Relaxed structures from a DFT study of interstitial C near the interface of SiO2 on 4H-SiC(1-100)

They can include metastable forms and reference structures, such as a clean host or a free molecule. Learned potentials proposed many of the starting structures, and made any amorphous part.

A periodic cell (C161H8O138Si224, charge -1, net moment 1 μB), relaxed in HSE06:
531
Lattice="12.3112 10.0772 0 -12.3112 10.0772 0 -0.1149 0.7693 25.09" pbc="T T T"
Si -4.682 5.17 0.194
Si 4.532 5.278 0.186
C -4.54 7.074 0.211
C 7.771 7.071 0.214
C -7.696 7.195 0.167
C 4.615 7.192 0.167
H -9.267 10.028 0.19
H 3.046 10.025 0.185
Si -4.683 15.244 0.198
Si 4.533 15.358 0.183
Si 1.485 5.295 0.332
C 1.498 7.185 0.254
Si 1.485 15.371 0.328
C 1.498 17.261 0.253
Si -1.557 5.145 0.368
C -1.563 7.037 0.379
Si -1.558 15.221 0.37
C -1.562 17.113 0.381
Si 3.033 2.784 1.133
C -3.154 4.54 1.139
Si -9.246 7.761 1.144
Si -6.137 7.771 1.068
Si 3.065 7.76 1.143
Si 6.173 7.769 1.068
Si 6.104 12.768 1.149
Si 3.035 12.862 1.125
C -3.155 14.617 1.142
C -6.231 14.653 1.063
C 6.081 14.654 1.058
Si -0.01 2.648 1.174
Si -3.119 2.695 1.241
C -0.005 4.535 1.187
C 3.041 4.677 1.196
Si -3.09 7.756 1.214
Si -0.024 7.759 1.196
Si 9.221 7.754 1.215
C -9.26 9.629 1.213
C -0.07 9.638 1.209
C 3.052 9.628 1.208
C -6.136 9.655 1.177
C -3.113 9.652 1.198
C 6.176 9.653 1.175
C 9.2 9.65 1.198
Si -0.009 12.725 1.171
Si -6.209 12.768 1.155
Si -3.121 12.772 1.243
C -0.004 14.612 1.187
C 3.041 14.755 1.192
Si -0.024 17.835 1.197
C -0.069 19.714 1.211
C 1.536 2.085 2.04
Si -7.712 10.279 2.037
Si 4.601 10.279 2.032
C -7.756 12.178 2.013
C 1.539 12.163 2.033
C 4.558 12.178 2.007
C -1.561 2.079 2.083
Si -10.804 10.27 2.056
Si -4.64 10.266 2.107
Si -1.581 10.262 2.11
Si 1.508 10.27 2.051
Si 7.672 10.265 2.103
Si 10.731 10.261 2.111
C -4.673 12.162 2.08
C -1.561 12.156 2.08
C 7.639 12.161 2.075
Si -6.195 5.216 2.881
Si -3.126 5.21 2.925
Si 6.116 5.214 2.885
C -6.155 7.115 2.862
C 3.061 7.136 2.927
C 6.156 7.114 2.862
Si -3.126 15.286 2.928
C 3.061 17.214 2.928
Si -0.022 5.198 2.959
Si 3.052 5.249 2.96
C -3.097 7.106 2.959
C -0.02 7.099 2.951
Si -0.022 15.276 2.959
Si 3.052 15.327 2.957
C -3.096 17.182 2.961
C -0.019 17.176 2.953
Si -1.563 2.7 3.844
Si 1.519 2.704 3.823
C -4.662 4.592 3.806
C -1.578 4.587 3.822
C 1.517 4.593 3.847
C 4.592 4.597 3.812
Si -4.642 7.734 3.822
Si -1.557 7.729 3.846
Si 1.52 7.744 3.83
Si 4.611 7.749 3.791
Si 7.67 7.731 3.822
Si -7.701 7.751 3.792
C -10.805 9.632 3.831
C -7.71 9.638 3.814
C 1.508 9.632 3.825
C 4.602 9.638 3.809
Si -7.736 12.784 3.806
Si -4.656 12.78 3.841
Si -1.562 12.778 3.84
Si 1.523 12.782 3.816
Si 4.577 12.785 3.8
Si 7.656 12.781 3.833
C -4.662 14.668 3.81
C -1.578 14.665 3.823
C 1.519 14.672 3.847
C 4.592 14.676 3.809
Si -1.557 17.805 3.848
Si 1.52 17.822 3.834
C -4.638 9.621 3.857
C -1.569 9.618 3.861
C 7.674 9.62 3.854
C 10.743 9.617 3.863
Si -0.024 0.18 4.731
C -0.022 2.077 4.715
Si -9.258 10.258 4.708
Si -6.183 10.262 4.719
Si -3.101 10.256 4.742
Si -0.023 10.258 4.724
Si 3.054 10.258 4.701
Si 6.129 10.26 4.712
Si 9.209 10.254 4.739
C -9.263 12.154 4.703
C -6.198 12.155 4.697
C -3.104 12.153 4.714
C -0.017 12.156 4.701
C 3.052 12.155 4.697
C 6.117 12.154 4.689
C 9.204 12.152 4.714
Si -4.649 5.224 5.589
Si -1.571 5.22 5.601
Si 1.51 5.221 5.621
Si 4.594 5.222 5.591
C -7.709 7.121 5.576
C -4.64 7.115 5.595
C -1.561 7.11 5.612
C 1.516 7.115 5.608
C 4.603 7.119 5.573
C 7.671 7.112 5.594
Si -4.649 15.296 5.595
Si -1.571 15.297 5.604
Si 1.51 15.301 5.622
Si 4.593 15.302 5.587
C -1.56 17.188 5.615
C 1.516 17.195 5.613
Si -0.028 2.7 6.49
C -3.105 4.59 6.479
C -0.039 4.589 6.497
C 3.055 4.591 6.494
Si -6.175 7.744 6.479
Si -3.099 7.74 6.495
Si -0.026 7.736 6.503
Si 3.062 7.736 6.482
Si 6.136 7.738 6.477
C -9.261 9.626 6.482
C -6.178 9.63 6.486
C -3.093 9.627 6.505
C -0.023 9.623 6.492
C 3.051 9.625 6.474
C 6.134 9.626 6.479
C 9.215 9.624 6.503
Si -9.266 12.778 6.475
Si -6.189 12.775 6.47
Si -3.095 12.776 6.489
Si -0.025 12.779 6.473
Si 3.048 12.779 6.468
Si 6.126 12.778 6.457
Si 9.208 12.778 6.485
C -6.188 14.663 6.47
C -3.103 14.667 6.485
C -0.038 14.67 6.5
C 3.057 14.67 6.494
C 6.123 14.666 6.464
Si -3.102 17.812 6.495
Si -0.027 17.814 6.509
Si 3.063 17.816 6.487
C -0.026 19.703 6.502
C -7.733 12.152 7.335
C -4.641 12.153 7.337
C 1.505 12.151 7.348
C 4.592 12.15 7.319
C 7.665 12.151 7.344
C -1.565 2.078 7.38
C 1.505 2.074 7.366
Si -10.798 10.258 7.381
Si -7.721 10.259 7.363
Si -4.635 10.261 7.377
Si -1.551 10.261 7.394
Si 1.512 10.256 7.371
Si 4.591 10.254 7.351
Si 7.673 10.257 7.368
Si 10.751 10.257 7.394
C -1.542 12.159 7.368
C -6.166 7.114 8.244
C 6.143 7.108 8.241
Si -6.183 15.29 8.244
Si 6.123 15.3 8.233
Si -3.102 5.224 8.26
Si -0.046 5.216 8.282
Si 3.058 5.216 8.282
C -3.097 7.114 8.266
C -0.034 7.107 8.281
C 3.063 7.11 8.262
Si -3.102 15.295 8.272
Si -0.051 15.299 8.289
Si 3.055 15.298 8.282
C -3.101 17.19 8.266
C -0.035 17.192 8.29
C 3.065 17.192 8.27
Si 1.501 2.689 9.141
C -4.654 4.588 9.089
C 1.492 4.578 9.145
Si -7.687 7.735 9.146
Si 1.516 7.732 9.146
Si 4.62 7.723 9.138
Si 7.673 7.737 9.148
C -7.713 9.618 9.124
C -4.624 9.628 9.142
C 1.507 9.619 9.146
C 4.597 9.609 9.111
C 7.68 9.625 9.135
Si -7.726 12.776 9.101
Si -4.629 12.77 9.111
Si 1.493 12.767 9.118
Si 4.595 12.779 9.071
Si 7.662 12.779 9.111
C -4.649 14.666 9.107
C 1.492 14.66 9.145
Si -1.571 2.703 9.161
C -1.585 4.593 9.202
C 4.606 4.589 9.163
Si -4.632 7.748 9.153
Si -1.574 7.739 9.183
C -10.804 9.627 9.158
C -1.543 9.624 9.164
C 10.754 9.623 9.17
Si -1.541 12.782 9.157
C -1.582 14.677 9.217
C 4.61 14.667 9.161
Si -1.584 17.81 9.186
Si 1.517 17.817 9.155
C -6.197 12.148 9.918
C -3.069 12.147 9.949
C 3.059 12.117 9.898
C 6.11 12.144 9.943
Si -9.244 10.237 10.019
Si 3.062 10.219 10
Si -6.171 10.27 10.001
Si -3.083 10.273 10.042
Si 6.129 10.262 9.978
Si 9.214 10.26 10.039
C -9.265 12.132 9.984
C 9.19 12.144 10.005
C -0.034 2.083 10.06
Si -0.018 10.258 10.077
C 0 12.163 10.088
Si -0.028 20.333 10.072
Si -4.662 5.229 10.836
Si 1.492 5.217 10.912
C -7.646 7.108 10.926
C -4.626 7.122 10.928
C 1.521 7.109 10.915
C 4.657 7.106 10.919
C 7.671 7.128 10.926
Si -4.667 15.296 10.87
Si 1.478 15.306 10.913
C 1.518 17.2 10.93
Si -1.591 5.24 11.011
Si 4.657 5.204 10.975
C -1.588 7.126 10.986
Si -1.619 15.305 11.047
Si 4.647 15.294 10.973
C -1.612 17.207 10.991
Si 3.036 12.771 11.594
C 3.04 4.578 11.741
C 6.135 9.682 11.736
Si -6.125 12.723 11.687
Si -3.125 12.705 11.746
Si 6.066 12.745 11.698
Si -9.245 12.777 11.73
C 3.033 14.659 11.73
Si -0.055 2.718 11.845
C -3.193 4.55 11.772
Si -0.019 7.739 11.802
Si 3.104 7.686 11.763
Si -6.13 7.803 11.826
Si 6.162 7.809 11.807
C -9.229 9.581 11.798
C 3.075 9.561 11.781
C -6.173 9.656 11.753
C -3.061 9.656 11.816
C 9.216 9.678 11.829
Si 9.197 12.75 11.774
C -3.214 14.593 11.817
C 6.208 14.618 11.844
Si -0.041 17.82 11.8
Si 3.114 17.776 11.772
C -0.04 4.613 11.912
Si -3.125 7.806 11.864
C -0.008 9.605 11.873
Si -0.015 12.814 11.906
C -6.109 14.626 11.851
C -0.046 14.714 11.923
Si -3.153 17.877 11.864
C -0.03 19.685 11.873
C -4.634 12.112 12.444
C 1.536 2.025 12.63
Si 4.592 10.275 12.631
Si -4.634 10.37 12.621
C 1.617 12.124 12.63
C -7.721 12.171 12.568
C 4.514 12.165 12.574
C 7.597 12.186 12.623
C -1.587 2.068 12.68
Si -10.753 10.193 12.67
Si 1.57 10.22 12.673
Si -7.686 10.286 12.657
Si 7.644 10.316 12.658
C -1.569 12.141 12.666
Si -1.55 10.277 12.766
Si 10.751 10.276 12.781
O -3.614 4.92 13.128
O 3.242 6.923 13.218
O -3.654 14.805 13.2
O 3.278 16.996 13.222
O -0.033 7.058 13.297
O -0.079 17.166 13.303
Si 3.024 5.316 13.431
O -5.916 7.483 13.448
O 6.332 7.551 13.434
Si 2.983 15.407 13.433
O -3.331 7.54 13.492
Si 7.153 14.514 13.507
O -3.383 17.581 13.484
Si 0.107 5.464 13.609
Si -5.252 14.497 13.589
Si 0.078 15.571 13.607
H -1.619 2.474 13.698
H -1.679 12.538 13.683
O 2.12 12.602 13.912
O 7.308 12.901 13.859
C 1.601 2.475 14.023
H 4.636 9.832 14.039
O -4.684 9.718 14.138
H -7.673 9.826 14.06
Si 3.758 12.853 14.104
O 1.596 5.169 14.173
O -10.591 9.69 14.197
O 1.727 9.746 14.215
O 7.619 9.698 14.163
Si -7.549 13.041 14.161
O 1.562 15.32 14.183
O 4.153 4.509 14.251
Si -4.644 8.108 14.304
Si 7.625 8.063 14.322
O -1.487 9.828 14.348
O 3.999 14.477 14.303
O 10.808 9.833 14.36
O -5.964 13.241 14.402
O -0.901 5.066 14.806
O -0.926 15.167 14.803
O -5.478 15.526 14.847
O 0.841 2.362 14.921
O -5.671 5.104 14.851
O -8.211 12.254 15.399
O 4.178 12.176 15.484
O 2.791 7.792 15.742
Si 1.75 9.038 15.661
O 2.775 17.836 15.749
Si 1.749 19.096 15.66
O -4.652 7.843 15.907
O 7.643 7.865 15.931
Si -1.134 9.435 15.878
Si -1.14 19.525 15.896
O 0.23 8.552 15.956
O 0.224 18.642 15.972
Si -6.176 15.352 16.311
Si -1.01 4.699 16.378
O -7.241 6.445 16.427
O 5.101 6.523 16.435
Si -1.006 14.778 16.367
Si 6.091 15.262 16.363
O -1.381 3.136 16.537
O -1.323 13.196 16.47
O -2.357 8.705 16.608
O -2.36 18.777 16.611
O -10.03 10.13 16.723
Si -8.318 7.569 16.812
Si 3.991 7.598 16.823
O 2.253 10.134 16.758
O -0.809 10.723 16.78
O 11.475 10.73 16.809
Si -8.177 13.001 16.838
O -6.918 13.997 16.832
Si 4.163 12.955 16.902
O -7.683 9.072 17.044
O 5.45 13.9 16.952
O 2.879 3.898 17.088
O -2.226 5.508 17.053
O 4.607 9.103 17.093
O 2.918 13.972 17.065
O -2.227 15.549 17.069
O 0.394 4.955 17.175
Si -3.813 8.378 17.221
Si 8.498 8.382 17.235
O 0.41 15.032 17.154
O -4.92 5.291 17.266
O -4.942 15.341 17.323
Si -0.663 2.06 17.502
Si -0.631 12.131 17.466
Si -8.707 10.208 17.666
Si 3.559 10.202 17.724
O 0.915 12.529 17.706
O 0.871 2.458 17.808
O -8.139 11.717 17.842
Si 1.507 14.031 17.828
Si 1.482 3.954 17.863
O 4.13 11.706 17.937
Si -3.537 5.564 17.996
O -4.531 9.663 17.963
O 7.778 9.667 17.973
Si -3.542 15.633 18.009
O 3.267 7.161 18.211
O 3.286 17.239 18.216
O -3.662 7.17 18.33
O -3.653 17.243 18.331
O -1.28 12.225 18.935
O -1.338 2.124 18.963
O -3.435 4.397 19.141
O 3.176 9.64 19.198
O -9.079 9.667 19.152
O -3.418 14.474 19.159
O 1.799 4.379 19.389
O 1.81 14.424 19.364
Si -8.964 8.092 19.54
Si -4.297 10.232 19.497
Si 8.007 10.232 19.508
Si 3.33 8.061 19.554
O -2.73 9.817 19.646
O 9.571 9.811 19.657
O -4.426 11.893 19.778
O 7.88 11.894 19.787
O -7.504 7.832 20.167
O 4.802 7.816 20.163
Si -3.76 13.356 20.312
Si 8.545 13.363 20.309
O -0.615 8.2 20.369
O 2.077 17.788 20.437
O -0.618 18.285 20.371
O 2.076 7.645 20.459
O 6.997 9.346 20.478
O -5.304 9.352 20.474
Si -1.039 12.272 20.534
Si -1.06 2.193 20.551
Si -1.644 9.409 20.764
Si -1.653 19.486 20.774
Si 1.193 4.368 20.882
Si 1.21 14.448 20.862
O 0.173 3.121 21.012
O 0.184 13.208 21.009
O 0.428 15.865 21.035
O -2.429 2.843 21.114
O 0.39 5.772 21.076
Si 0.614 7.378 21.076
Si -6.205 8.109 21.076
Si 6.101 8.097 21.074
O -0.788 10.759 21.064
O 11.502 10.76 21.091
O -2.415 12.902 21.095
Si 0.626 17.474 21.062
O -5.386 6.715 21.25
O 6.925 6.705 21.251
O -4.542 14.283 21.432
O 7.759 14.297 21.42
O 2.43 14.245 21.945
O 2.418 4.157 21.958
O -2.629 8.993 21.968
O 9.673 8.985 21.973
Si -4.524 5.675 22.163
Si -4.524 15.744 22.167
O -3.081 6.445 22.355
O -3.082 16.514 22.361
O -6.814 8.376 22.543
O 5.491 8.363 22.541
O 0.635 7.917 22.586
O 0.645 17.988 22.58
Si -2.935 7.902 23.083
O -9.368 8.984 23.142
O 2.941 8.984 23.143
Si -2.938 17.971 23.088
Si 2.737 4.515 23.504
Si 2.74 14.597 23.496
Si -7.831 8.944 23.635
Si 4.479 8.939 23.633
O -5 5.486 23.716
Si 1.412 8.802 23.666
O -11.541 10.307 23.708
O 0.77 10.31 23.708
O -5.003 15.559 23.72
Si 1.414 18.877 23.664
O 4.088 5.422 23.767
O -7.344 10.508 23.766
O 4.972 10.501 23.761
O 4.089 15.507 23.762
O 1.456 5.428 23.924
O -4.303 8.246 23.93
O 8.006 8.241 23.934
O -1.816 10.948 23.918
O 10.498 10.945 23.92
O -4.661 10.98 23.884
O 7.654 10.978 23.883
O 1.456 15.503 23.919
H -1.622 5.503 24.046
H -1.623 15.576 24.049
O -1.661 8.114 24.065
O -1.661 18.188 24.066
Si -0.325 1.037 24.588
O 2.857 3.269 24.577
Si -0.327 11.116 24.586
Si -6.133 11.199 24.579
Si 6.18 11.196 24.575
Si -3.239 11.285 24.626
Si 9.075 11.283 24.626
O 2.862 13.35 24.568
O -0.09 2.653 24.785
O -0.091 12.732 24.782
O -6.345 12.806 24.766
O 5.968 12.803 24.761
O -3.229 12.904 24.833
O 9.087 12.903 24.832
